Relaxed structures from a DFT study of these cases:
- Al on N's site in V2N (P-31m)
- Al on V's site in V2N (P-31m)
- interstitial Al in V2N (P-31m)
- dissolved Al in V2N (P-31m)
- Al migration by the interstitial mechanism in V2N (P-31m)
- Al migration by the vacancy mechanism in V2N (P-31m)

They can include metastable forms and reference structures, such as a clean host or a free molecule. Learned potentials proposed many of the starting structures, and made any amorphous part.

The perfect supercell (36 N and 72 V atoms), relaxed in r2SCAN:
108
Lattice="-4.8765 8.4463 4.5148 4.8765 8.4463 -4.5148 -9.753 0 -4.5148" pbc="T T T"
V -5.705 7.021 -7.922
V -3.237 8.445 -7.922
V -5.705 9.87 -7.922
N -4.882 5.63 -6.772
N -2.444 7.038 -6.772
N -2.444 9.853 -6.772
N -4.882 11.261 -6.772
V -6.498 5.647 -5.621
V -4.06 7.021 -5.621
V -6.527 8.445 -5.621
V -1.651 8.445 -5.621
V -4.06 9.87 -5.621
V -6.498 11.244 -5.621
N -7.321 4.222 -4.514
N -2.444 4.222 -4.514
N -4.882 8.445 -4.514
N -0.006 8.445 -4.514
N 4.871 8.445 -4.515
N -7.32 12.669 -4.514
N -2.444 12.669 -4.515
V -5.705 1.424 -3.408
V -8.143 2.797 -3.408
V -3.267 2.797 -3.408
V -10.552 4.222 -3.408
V -5.675 4.222 -3.408
V -0.799 4.222 -3.408
V -8.143 5.647 -3.408
V -3.267 5.647 -3.408
V 1.61 5.647 -3.408
V -10.581 7.021 -3.408
V -5.705 7.021 -3.408
V -0.828 7.021 -3.408
V -8.114 8.445 -3.408
V -3.237 8.445 -3.408
V 1.639 8.445 -3.408
V -10.581 9.87 -3.407
V -5.705 9.87 -3.407
V -0.828 9.87 -3.408
V -8.143 11.244 -3.408
V -3.267 11.244 -3.408
V 1.61 11.244 -3.408
V -10.552 12.669 -3.408
V -5.675 12.668 -3.408
V -0.799 12.668 -3.408
V -8.143 14.093 -3.408
V -3.267 14.093 -3.408
V -5.705 15.467 -3.408
N -2.444 1.407 -2.257
N -4.882 2.814 -2.257
N -0.006 2.814 -2.257
N -9.759 5.63 -2.257
N -4.882 5.63 -2.257
N -0.006 5.63 -2.257
N -7.321 7.038 -2.257
N -2.444 7.038 -2.257
N 2.432 7.038 -2.257
N -7.321 9.853 -2.257
N -2.444 9.853 -2.257
N 2.432 9.853 -2.257
N -9.759 11.261 -2.257
N -4.882 11.261 -2.257
N -0.006 11.261 -2.257
N -4.882 14.076 -2.257
N -0.006 14.076 -2.257
N -2.444 15.484 -2.257
V -4.06 1.424 -1.107
V -6.498 2.797 -1.107
V -1.621 2.798 -1.107
V -8.966 4.222 -1.107
V -4.089 4.222 -1.107
V 0.787 4.222 -1.107
V -11.374 5.647 -1.107
V -6.498 5.647 -1.107
V -1.621 5.647 -1.107
V -8.936 7.021 -1.106
V -4.06 7.021 -1.106
V 0.817 7.021 -1.107
V -11.404 8.445 -1.106
V -6.527 8.445 -1.106
V -1.651 8.445 -1.107
V -8.936 9.87 -1.106
V -4.06 9.87 -1.106
V 0.817 9.87 -1.107
V -11.374 11.244 -1.107
V -6.498 11.244 -1.107
V -1.621 11.244 -1.107
V -8.966 12.669 -1.107
V -4.089 12.668 -1.107
V 0.787 12.669 -1.107
V -6.498 14.093 -1.106
V -1.621 14.093 -1.107
V -4.06 15.467 -1.106
N -2.444 4.222 0
N -9.759 8.445 0
N -4.882 8.445 0
N -0.006 8.445 0
N -2.444 12.668 0
V -3.267 5.647 1.107
V -5.705 7.021 1.107
V -8.114 8.445 1.107
V -3.237 8.445 1.107
V -5.705 9.87 1.107
V -3.267 11.244 1.107
N -2.444 7.038 2.258
N -2.444 9.853 2.258
V -4.06 7.021 3.408
V -6.527 8.445 3.408
V -4.06 9.87 3.408
